Relaxed structures from a DFT study of these cases:
- an O vacancy with added F near the interface of amorphous HfO2 on amorphous In3GaZn2O8
- an O vacancy near the interface of amorphous HfO2 on amorphous In3GaZn2O8

They can include metastable forms and reference structures, such as a clean host or a free molecule. Learned potentials proposed many of the starting structures, and made any amorphous part.

A periodic cell (FGa10Hf40In30O159Zn20, charge +1), relaxed in r2SCAN:
260
Lattice="11 0 0 0 11 0 0 0 26.6804" pbc="T T T"
F 7.814 1.505 0.08
In 1.756 9.264 0.226
O 4.364 5.654 0.311
O 4.218 0.164 0.647
Ga 0.857 4.104 0.694
O 3.523 8.289 0.65
O 10.465 5.474 0.891
In 9.663 1.932 1.099
O 0.343 7.838 1.148
O 6.889 9.913 1.226
Zn 4.809 1.859 1.252
O 7.11 5.452 1.39
Zn 6.898 7.561 1.622
In 9.827 9.39 1.809
O 0.832 10.306 1.816
O 0.553 2.697 1.937
O 1.945 5.1 1.872
Zn 5.85 4.162 2.027
In 3.686 6.557 2.033
In 4.781 9.638 2.001
O 8.727 7.608 2.292
O 9.164 0.322 2.413
Zn 7.169 0.431 2.388
In 8.877 5.316 2.42
Ga 0.735 6.46 2.384
In 1.768 1.043 2.474
O 6.343 2.297 2.479
O 3.471 2.233 2.636
O 9.085 3.218 2.808
O 5.306 7.721 2.798
O 2.131 7.342 3.23
O 3.092 10.452 3.199
O 4.68 5.063 3.312
Zn 3.063 3.968 3.367
O 5.742 10.767 3.624
O 10.56 5.852 3.662
In 1.587 9.187 3.851
O 10.409 9.205 3.945
Zn 4.264 0.928 4.007
Zn 7.59 2.537 3.974
In 10.955 3.577 4.062
O 0.614 1.379 4.304
O 7.887 5.651 4.294
In 9.13 7.494 4.539
In 9.882 0.185 4.554
In 5.716 6.573 4.663
O 1.849 4.062 4.804
O 7.95 0.744 4.911
O 7.169 8.12 4.941
In 6.573 9.969 5.404
O 3.428 1.401 5.606
O 7.002 3.132 5.713
O 9.743 3.693 5.7
O 3.794 6.935 5.691
Ga 8.037 4.696 5.91
O 1.831 9.252 5.893
In 1.484 1.177 6.316
In 2.573 5.312 6.31
O 6.248 5.524 6.38
O 4.704 9.747 6.42
O 10.627 0.065 6.529
O 9.818 7.934 6.474
Ga 3.361 8.462 6.634
Zn 5.447 3.608 6.92
Ga 4.202 0.438 7.014
In 7.597 1.477 6.972
Zn 0.222 9.156 6.989
O 7.488 10.403 7.222
O 5.54 1.591 7.442
O 8.741 5.324 7.519
O 0.949 5.579 7.506
O 3.774 4.245 7.556
In 10.531 4.012 7.716
Ga 9.091 7.086 7.906
O 2.658 0.312 7.964
O 0.808 2.296 7.961
O 9.051 2.346 8.104
Zn 6.332 6.08 8.191
O 2.877 8.072 8.367
In 10.255 0.585 8.59
O 7.492 7.601 8.732
O 6.298 4.086 8.821
O 0.441 9.761 8.854
Zn 1.42 6.747 9.018
In 6.99 9.707 9.105
O 10.353 7.054 9.266
Zn 2.081 1.964 9.401
Zn 5.409 1.346 9.475
In 4.29 4.469 9.61
In 2.569 9.804 9.561
O 4.947 10.411 9.589
O 7.272 1.223 9.719
In 7.988 3.382 9.775
O 10.026 4.257 9.823
O 5.259 6.431 9.836
O 9.015 10.051 9.75
O 3.951 2.447 9.9
O 2.619 5.67 10.249
Ga 10.459 8.809 10.265
O 10.41 1.221 10.534
O 1.28 8.037 10.713
O 2.28 0.468 10.77
Ga 9.775 5.929 10.779
In 6.99 7.084 11.007
In 3.746 7.223 11.085
O 1.632 2.984 11.208
O 7.98 5.275 11.166
O 6.607 9.106 11.169
In 8.508 0.586 11.273
O 9.138 7.676 11.341
In 10.585 3.052 11.612
O 3.508 9.173 11.599
Ga 5.118 10.146 11.566
O 8.475 2.709 11.786
Zn 0.733 0.394 11.867
In 3.54 1.936 11.947
O 4.047 4.098 12.073
In 2.014 4.817 12.117
O 10.774 9.708 12.091
O 5.417 0.91 12.225
O 10.85 5.267 12.182
O 5.371 6.786 12.535
In 1.325 8.367 12.793
Zn 8.033 4.24 12.905
O 8.038 10.698 13.045
In 9.112 8.808 13.118
O 10.805 1.523 13.163
O 2.575 6.619 13.19
Ga 4.973 5.124 13.252
O 2.603 1.009 13.583
O 5.188 9.869 13.663
O 6.378 4.108 13.792
O 10.695 7.526 13.887
O 1.222 3.95 13.961
Zn 5.86 8.067 13.973
O 7.705 7.689 14.056
Hf 6.349 0.432 14.211
Zn 3.369 10.376 14.333
O 9.181 4.619 14.41
Hf 10.964 5.612 14.375
Zn 9.78 0.728 14.682
Hf 1.181 2.053 14.689
O 2.224 8.787 14.684
O 4.298 5.303 14.989
O 5.185 1.938 15.092
Hf 3.143 7.006 15.331
O 8.079 0.447 15.39
O 0.486 10.967 15.384
O 10.426 2.44 15.645
Zn 8.273 6.7 15.552
O 4.899 7.989 15.666
Hf 5.798 3.905 15.759
O 1.488 5.943 15.817
O 2.459 2.363 16.236
O 5.854 10.764 16.16
O 9.997 5.961 16.257
O 3.122 10.711 16.291
O 7.469 2.82 16.364
Hf 9.25 3.863 16.415
O 6.92 5.466 16.379
Hf 1.359 9.756 16.662
Hf 4.337 1.194 16.843
O 7.659 7.955 17.029
Hf 5.837 8.945 17.185
Hf 7.809 0.933 17.304
O 4.63 3.423 17.344
O 2.533 7.844 17.299
O 10.819 8.302 17.352
O 0.165 4.119 17.574
Hf 0.645 6.424 17.627
O 9.509 10.694 17.644
Hf 2.056 3.321 17.914
O 9.28 2.105 18.174
O 8.623 4.657 18.196
O 5.954 1.278 18.286
Hf 7.073 6.033 18.339
Hf 9.062 8.817 18.315
O 5.316 7.4 18.41
O 4.528 9.912 18.525
O 7.257 10.045 18.504
O 1.321 10.68 18.482
O 3.385 1.872 18.695
O 2.2 5.204 18.694
O 0.931 2.156 19.142
Hf 10.517 0.574 19.199
Hf 3.578 8.171 19.281
Hf 5.268 2.996 19.394
Hf 10.06 3.693 19.39
O 5.973 4.83 19.354
O 10.69 5.888 19.473
O 8.362 7.199 19.457
O 1.481 7.743 19.726
O 10.043 9.479 19.987
Hf 5.962 10.729 20.026
Hf 2.512 0.699 20.14
O 6.861 2.385 20.45
O 9.803 1.946 20.612
Hf 1.537 5.795 20.588
O 3.636 6.614 20.594
O 8.718 4.53 20.695
O 2.751 9.713 20.728
O 4.546 1.026 20.754
O 5.176 9.09 20.938
O 0.636 0.209 21.016
O 0.473 4.018 21.03
O 4.274 3.631 21.071
Hf 9.333 6.359 21.096
Hf 0.726 9.089 21.183
O 7.423 10.705 21.36
O 2.31 1.893 21.846
Hf 7.608 3.368 21.936
O 0.145 6.983 21.874
O 8.038 7.625 22.02
Hf 0.22 2.185 22.08
Hf 4.439 5.449 22.068
O 6.455 5.095 22.301
O 2.313 5.607 22.46
Hf 4.202 2.137 22.6
Hf 3.979 9.084 22.556
Hf 8.226 9.531 22.637
O 2.027 8.537 22.82
O 10.257 9.39 22.806
O 9.279 2.771 22.974
O 4.103 0.027 23.149
O 8.904 5.458 23.052
O 6.28 2.306 23.199
O 4.856 7.226 23.172
O 4.023 4.066 23.543
Hf 7.207 6.539 23.624
O 0.346 0.758 23.717
Hf 1.433 6.815 23.743
O 0.584 3.279 23.87
O 7.043 8.592 24.09
Hf 9.754 4.155 24.381
O 8.567 10.601 24.398
Hf 10.495 10.229 24.699
O 4.192 2.013 24.821
O 10.992 5.863 24.818
O 3.969 9.055 24.762
O 5.777 5.656 24.925
O 2.853 6.173 25.028
Hf 6.487 2.156 25.183
O 7.908 3.626 25.164
O 0.568 8.427 25.232
Hf 4.024 0.011 25.252
Hf 0.915 1.873 25.323
O 6.115 0.159 25.358
O 8.438 6.436 25.43
Hf 3.866 4.245 25.528
Hf 4.571 7.264 25.539
O 2.026 0.076 25.709
Hf 7.317 9.599 25.894
O 10.503 3.224 26.218
Zn 7.119 5.107 26.221
Hf 10.171 7.06 26.212
O 10.554 0.653 26.256
O 2.194 3.343 26.255
O 9.29 9.044 26.393
O 6.22 7.961 26.487
O 5.444 3.242 26.619

A periodic cell (FGa10Hf40In30O159Zn20, charge +1), relaxed in r2SCAN:
260
Lattice="11 0 0 0 11 0 0 0 26.6804" pbc="T T T"
O 4.359 5.726 0.312
In 1.721 9.237 0.271
O 4.986 0.02 0.535
Ga 0.873 4.116 0.741
O 3.48 8.252 0.703
O 10.529 5.415 0.926
Zn 5.091 1.873 1.105
In 9.769 1.878 1.056
O 0.361 7.814 1.137
O 7.026 5.242 1.417
Zn 6.871 7.298 1.409
O 7.412 9.75 1.412
O 8.812 7.346 1.558
In 9.605 9.385 1.775
O 0.663 2.633 1.927
O 0.699 10.242 1.893
In 1.937 0.951 1.959
O 1.956 5.077 1.982
In 4.858 9.501 1.957
In 3.663 6.501 2.092
O 3.609 2.162 2.445
In 8.898 5.277 2.351
Ga 0.734 6.475 2.411
Zn 7.23 0.37 2.469
O 9.235 0.418 2.454
O 6.506 2.258 2.473
Zn 5.946 4.092 2.488
O 5.393 7.602 2.736
O 9.197 3.21 2.771
O 3.125 10.406 2.931
Zn 3.045 3.802 3.305
O 2.122 7.374 3.262
O 4.618 5.022 3.456
O 5.753 10.67 3.582
O 10.507 5.949 3.672
In 1.516 9.267 3.704
Zn 4.219 0.832 3.87
O 10.237 9.098 3.869
Zn 7.79 2.481 3.983
In 0.023 3.4 4.027
O 7.879 5.614 4.232
O 0.674 1.288 4.276
In 9.941 0.127 4.527
In 5.756 6.579 4.665
In 9.229 7.382 4.685
O 1.875 3.982 4.787
O 7.988 0.685 4.906
O 7.269 8.094 4.857
In 6.621 9.923 5.37
O 3.477 1.348 5.507
O 9.77 3.654 5.64
O 7.038 3.102 5.672
O 3.825 6.929 5.659
O 1.831 9.319 5.755
Ga 8.067 4.664 5.869
In 1.521 1.139 6.249
In 2.607 5.285 6.241
O 6.305 5.519 6.368
O 4.728 9.718 6.354
O 10.636 0.035 6.525
Ga 3.336 8.479 6.525
O 9.884 7.949 6.558
Ga 4.242 0.423 6.927
Zn 5.485 3.594 6.889
In 7.617 1.438 6.953
Zn 0.312 9.169 6.994
O 7.474 10.366 7.213
O 5.56 1.579 7.417
O 8.813 5.324 7.448
O 3.817 4.251 7.515
O 0.991 5.54 7.466
In 10.564 3.981 7.676
O 2.711 0.297 7.907
O 0.837 2.259 7.923
Ga 9.13 7.063 7.947
O 9.063 2.331 8.08
Zn 6.342 6.071 8.183
O 2.813 8.095 8.252
In 10.29 0.578 8.57
O 7.519 7.568 8.744
O 6.324 4.086 8.802
O 0.482 9.766 8.864
Zn 1.453 6.723 8.975
In 7.017 9.687 9.107
O 10.403 7.026 9.286
Zn 5.411 1.317 9.438
Zn 2.113 1.942 9.361
In 2.62 9.792 9.527
In 4.302 4.463 9.575
O 4.963 10.381 9.589
O 7.28 1.197 9.706
O 9.042 10.031 9.738
In 8.004 3.358 9.758
O 10.033 4.243 9.798
O 5.26 6.435 9.829
O 3.973 2.442 9.883
O 2.633 5.653 10.234
Ga 10.5 8.8 10.261
O 10.421 1.207 10.52
O 2.304 0.455 10.74
O 1.332 8.026 10.705
Ga 9.79 5.909 10.781
In 6.998 7.068 11.007
In 3.745 7.199 11.111
O 1.644 2.964 11.192
O 7.992 5.26 11.164
O 6.639 9.098 11.178
In 8.522 0.566 11.261
O 9.155 7.662 11.334
In 10.595 3.037 11.592
O 3.535 9.161 11.6
Ga 5.14 10.131 11.567
Zn 0.755 0.387 11.847
O 8.483 2.694 11.771
In 3.55 1.921 11.931
O 4.053 4.082 12.078
In 2.021 4.794 12.108
O 10.796 9.695 12.077
O 5.427 0.894 12.228
O 10.86 5.244 12.178
O 5.385 6.771 12.542
In 1.339 8.356 12.787
Zn 8.043 4.219 12.9
In 9.124 8.797 13.105
O 8.068 10.702 13.055
O 10.807 1.509 13.152
O 2.58 6.599 13.189
Ga 4.979 5.107 13.255
O 2.602 0.996 13.571
O 5.201 9.858 13.676
O 6.392 4.103 13.798
O 10.708 7.513 13.877
O 1.222 3.934 13.958
Zn 5.864 8.051 13.988
O 7.716 7.7 14.071
Hf 6.354 0.425 14.214
Zn 3.374 10.368 14.331
O 9.192 4.604 14.409
Hf 10.971 5.598 14.376
Zn 9.767 0.719 14.672
Hf 1.172 2.037 14.681
O 2.232 8.774 14.684
O 4.307 5.299 14.993
O 5.194 1.938 15.091
Hf 3.138 6.993 15.343
O 8.068 0.455 15.403
O 0.47 10.945 15.38
Zn 8.282 6.717 15.567
O 10.422 2.429 15.662
O 4.894 7.98 15.679
Hf 5.806 3.907 15.765
O 1.487 5.92 15.833
O 2.457 2.376 16.219
O 5.847 10.764 16.176
O 9.998 5.964 16.255
O 3.11 10.717 16.291
O 7.47 2.82 16.385
Hf 9.247 3.869 16.417
O 6.934 5.464 16.383
Hf 1.355 9.742 16.657
Hf 4.328 1.209 16.832
O 7.64 7.956 17.049
Hf 5.813 8.945 17.203
Hf 7.781 0.933 17.32
O 4.633 3.43 17.346
O 2.509 7.829 17.3
O 10.802 8.299 17.374
O 0.143 4.122 17.581
Hf 0.645 6.427 17.647
O 9.477 10.692 17.66
Hf 2.026 3.326 17.898
O 9.241 2.089 18.241
O 8.63 4.661 18.208
O 5.923 1.282 18.299
Hf 7.071 6.025 18.346
Hf 9.041 8.817 18.33
O 5.305 7.391 18.431
O 4.491 9.906 18.538
O 7.225 10.042 18.533
O 1.287 10.674 18.474
O 3.352 1.884 18.668
O 2.188 5.19 18.72
O 0.888 2.149 19.116
Hf 10.481 0.572 19.22
Hf 3.591 8.152 19.341
Hf 5.219 3 19.415
Hf 10.063 3.686 19.408
O 5.997 4.808 19.366
O 10.685 5.88 19.501
O 8.346 7.194 19.485
O 1.48 7.729 19.747
O 10.004 9.484 20.007
Hf 5.91 10.722 20.041
Hf 2.492 0.668 20.071
O 6.819 2.399 20.462
Hf 1.53 5.785 20.63
O 3.622 6.591 20.65
O 4.502 1.044 20.723
O 9.813 1.952 20.695
O 8.723 4.513 20.712
O 2.723 9.71 20.737
O 5.108 9.062 20.93
O 0.629 0.191 21.004
O 0.481 3.997 21.041
O 4.272 3.689 21.12
Hf 9.307 6.356 21.119
Hf 0.707 9.08 21.189
O 7.341 10.683 21.41
O 2.284 1.924 21.711
Hf 7.487 3.48 21.91
O 0.103 6.989 21.889
Hf 0.298 2.153 22.066
O 8.028 7.605 22.084
Hf 4.394 5.489 22.189
O 6.414 5.189 22.361
O 2.263 5.633 22.531
Hf 4.115 2.146 22.626
Hf 3.919 9.141 22.583
Hf 8.21 9.513 22.649
O 1.968 8.57 22.83
O 10.219 9.408 22.809
O 4.229 0.04 23.129
O 8.869 5.365 23.071
O 6.188 2.344 23.199
O 8.882 2.61 23.22
O 4.794 7.355 23.273
O 4.045 4.045 23.607
O 0.59 0.675 23.734
O 0.404 3.249 23.819
Hf 7.261 6.549 23.778
Hf 1.349 6.866 23.809
O 7.257 8.615 24.251
O 8.588 10.905 24.274
O 3.191 1.84 24.547
Hf 9.711 4.213 24.538
Hf 7.505 1.721 24.55
Hf 10.504 10.25 24.692
O 10.933 5.904 24.905
O 3.778 9.206 24.86
O 6.156 0.221 25.011
O 5.763 5.763 24.983
O 2.798 6.296 25.048
O 0.578 8.506 25.246
Hf 4.114 0.135 25.268
Hf 1.155 1.906 25.266
O 8.039 3.44 25.475
O 8.41 6.205 25.486
Hf 3.881 4.293 25.579
Hf 4.476 7.359 25.559
Hf 7.254 9.791 26.027
O 10.776 0.605 26.206
O 10.6 3.158 26.229
O 9.271 9.135 26.197
O 5.302 3.108 26.332
O 2.179 3.511 26.271
Zn 6.765 4.648 26.291
Hf 10.026 7.1 26.346
O 2.34 0.306 26.476
F 8 1.016 26.621
O 6.057 8.239 26.551

A periodic cell (FGa10Hf40In30O159Zn20, charge +1), relaxed in r2SCAN:
260
Lattice="11 0 0 0 11 0 0 0 26.6804" pbc="T T T"
In 1.78 9.201 0.239
O 4.362 5.703 0.303
O 4.131 0.196 0.575
Ga 0.869 4.128 0.732
O 3.561 8.282 0.674
O 10.524 5.476 0.95
Zn 4.875 1.898 1.103
In 9.733 1.921 1.051
O 0.377 7.857 1.155
O 6.84 9.94 1.228
O 7.028 5.316 1.399
Zn 6.854 7.4 1.447
O 8.789 7.48 1.7
In 9.822 9.386 1.764
O 1.967 5.105 1.946
O 0.857 10.298 1.855
O 0.593 2.708 1.986
In 4.798 9.648 1.962
In 3.7 6.545 2.058
In 8.87 5.322 2.347
O 9.199 0.317 2.404
Zn 7.207 0.416 2.398
In 1.837 1.047 2.434
O 6.39 2.261 2.449
Zn 5.899 4.114 2.361
Ga 0.741 6.476 2.398
O 3.546 2.244 2.593
O 5.367 7.694 2.749
O 9.111 3.22 2.762
O 2.143 7.356 3.247
O 3.146 10.455 3.177
Zn 3.031 3.939 3.353
O 4.646 5.076 3.424
O 5.777 10.759 3.625
O 10.524 5.927 3.67
In 1.589 9.22 3.792
O 10.349 9.125 3.89
Zn 4.315 0.952 3.964
Zn 7.68 2.504 3.958
In 10.962 3.532 4.032
O 7.898 5.663 4.244
O 0.65 1.327 4.288
In 9.918 0.134 4.536
In 5.753 6.626 4.647
In 9.226 7.42 4.646
O 1.833 4.039 4.816
O 7.277 8.15 4.83
O 8 0.745 4.908
In 6.615 9.962 5.385
O 3.459 1.402 5.572
O 7.005 3.139 5.669
O 9.743 3.685 5.662
O 3.826 6.956 5.681
O 1.838 9.284 5.84
Ga 8.045 4.699 5.875
In 1.511 1.174 6.291
In 2.594 5.326 6.275
O 6.293 5.562 6.356
O 4.737 9.743 6.403
O 10.646 0.059 6.521
O 9.859 7.966 6.538
Ga 3.364 8.486 6.595
Zn 5.466 3.618 6.893
Ga 4.231 0.443 6.976
In 7.612 1.482 6.951
Zn 0.286 9.175 7.012
O 7.498 10.405 7.212
O 5.559 1.602 7.428
O 3.807 4.277 7.53
O 8.787 5.342 7.466
O 0.972 5.578 7.486
In 10.55 4.013 7.692
O 2.691 0.312 7.938
O 0.824 2.292 7.943
Ga 9.11 7.087 7.938
O 9.061 2.354 8.085
Zn 6.328 6.092 8.18
O 2.853 8.093 8.322
In 10.269 0.592 8.578
O 7.501 7.599 8.734
O 6.317 4.103 8.796
O 0.467 9.781 8.871
Zn 1.438 6.746 9.005
In 7.006 9.715 9.101
O 10.377 7.052 9.283
Zn 2.093 1.965 9.389
Zn 5.415 1.348 9.458
In 4.299 4.477 9.59
In 2.602 9.811 9.551
O 4.962 10.413 9.584
O 7.282 1.224 9.71
O 9.031 10.052 9.742
In 7.997 3.383 9.762
O 10.028 4.264 9.806
O 5.258 6.442 9.832
O 3.963 2.457 9.89
O 2.626 5.666 10.242
Ga 10.48 8.816 10.27
O 10.417 1.225 10.524
O 1.303 8.036 10.715
O 2.293 0.475 10.758
Ga 9.78 5.93 10.783
In 6.991 7.088 11.006
In 3.743 7.216 11.103
O 1.636 2.982 11.199
O 7.983 5.279 11.161
O 6.627 9.115 11.17
In 8.517 0.589 11.268
O 9.142 7.68 11.34
In 10.588 3.055 11.604
O 3.525 9.176 11.587
Ga 5.132 10.148 11.565
O 8.478 2.714 11.773
Zn 0.744 0.399 11.86
In 3.546 1.936 11.943
O 4.048 4.096 12.078
In 2.016 4.811 12.116
O 10.783 9.71 12.086
O 5.422 0.91 12.225
O 10.853 5.265 12.179
O 5.378 6.786 12.54
In 1.325 8.363 12.794
Zn 8.032 4.238 12.899
In 9.114 8.812 13.115
O 8.054 10.713 13.05
O 10.792 1.52 13.155
O 2.578 6.613 13.187
Ga 4.973 5.123 13.257
O 2.59 1.004 13.573
O 5.187 9.866 13.663
O 6.381 4.109 13.792
O 10.695 7.525 13.884
O 1.208 3.941 13.956
Zn 5.856 8.064 13.988
O 7.706 7.709 14.074
Hf 6.349 0.426 14.217
Zn 3.365 10.376 14.331
O 9.185 4.608 14.404
Hf 10.96 5.609 14.377
Zn 9.76 0.722 14.677
Hf 1.162 2.044 14.685
O 2.224 8.781 14.682
O 4.301 5.304 14.994
O 5.186 1.937 15.083
Hf 3.135 7.001 15.344
O 8.067 0.432 15.408
O 0.463 10.949 15.377
Zn 8.274 6.727 15.572
O 10.41 2.429 15.659
O 4.89 7.987 15.677
Hf 5.801 3.904 15.76
O 1.48 5.929 15.823
O 2.448 2.381 16.217
O 5.835 10.756 16.163
O 9.99 5.967 16.253
O 3.097 10.72 16.288
O 7.466 2.811 16.37
Hf 9.236 3.872 16.409
O 6.933 5.458 16.377
Hf 1.344 9.741 16.655
Hf 4.323 1.202 16.827
O 7.642 7.955 17.056
Hf 5.814 8.946 17.205
Hf 7.787 0.925 17.321
O 4.63 3.42 17.339
O 2.504 7.833 17.294
O 10.796 8.297 17.381
O 0.141 4.122 17.57
Hf 0.642 6.427 17.643
O 9.481 10.677 17.674
Hf 2.021 3.322 17.901
O 9.242 2.083 18.228
O 8.622 4.653 18.2
O 5.925 1.272 18.28
Hf 7.058 6.017 18.346
O 5.3 7.38 18.417
Hf 9.04 8.802 18.352
O 4.495 9.907 18.531
O 7.23 10.04 18.533
O 1.286 10.671 18.47
O 3.347 1.873 18.661
O 2.19 5.19 18.708
O 0.879 2.148 19.118
Hf 10.483 0.564 19.221
Hf 3.591 8.154 19.331
Hf 5.22 2.977 19.4
Hf 10.056 3.683 19.393
O 5.993 4.787 19.361
O 10.679 5.887 19.483
O 8.335 7.171 19.482
O 1.484 7.727 19.744
O 9.993 9.459 20.049
Hf 2.498 0.65 20.071
Hf 5.938 10.727 20.053
O 6.811 2.343 20.452
Hf 1.536 5.787 20.619
O 3.635 6.597 20.645
O 4.502 1.03 20.71
O 9.793 1.945 20.685
O 8.714 4.486 20.708
O 2.736 9.694 20.74
O 5.14 9.056 20.904
O 0.635 0.179 20.99
O 0.467 4.02 21.014
O 4.272 3.653 21.1
Hf 9.32 6.332 21.111
Hf 0.73 9.07 21.213
O 7.376 10.677 21.416
O 2.277 1.912 21.706
Hf 7.497 3.419 21.902
O 0.119 6.974 21.89
Hf 0.282 2.164 22.037
O 8.088 7.618 22.061
Hf 4.413 5.451 22.155
O 6.435 5.135 22.325
O 2.283 5.598 22.505
Hf 4.113 2.127 22.612
Hf 3.977 9.076 22.571
Hf 8.316 9.529 22.631
O 2.021 8.52 22.839
O 10.318 9.42 22.873
O 4.205 0.015 23.087
O 8.869 5.373 23.056
O 6.185 2.273 23.211
O 8.864 2.595 23.241
O 4.916 7.273 23.211
O 0.375 0.806 23.647
O 4.056 4.012 23.584
Hf 7.235 6.552 23.721
O 0.404 3.31 23.788
Hf 1.356 6.815 23.802
O 7.261 8.635 24.143
O 8.596 10.879 24.335
Hf 9.684 4.215 24.52
Hf 7.489 1.688 24.599
O 3.163 1.858 24.557
O 3.973 9.101 24.759
Hf 10.676 10.266 24.757
O 5.776 5.671 24.939
O 10.955 5.845 24.923
O 2.836 6.252 25.014
Hf 3.962 0.069 25.186
O 6.077 0.22 25.22
Hf 1.09 1.949 25.198
O 0.511 8.352 25.241
O 8.428 6.26 25.448
O 8.02 3.441 25.47
Hf 4.556 7.295 25.534
O 1.876 10.771 25.532
Hf 3.866 4.262 25.556
Hf 7.297 9.732 25.918
O 10.703 0.732 26.237
O 10.598 3.245 26.23
O 2.183 3.454 26.303
Zn 6.766 4.657 26.291
Hf 10.051 7.089 26.303
O 9.315 9.189 26.294
O 5.29 3.144 26.398
O 6.224 8.054 26.397
F 7.991 1.095 26.672
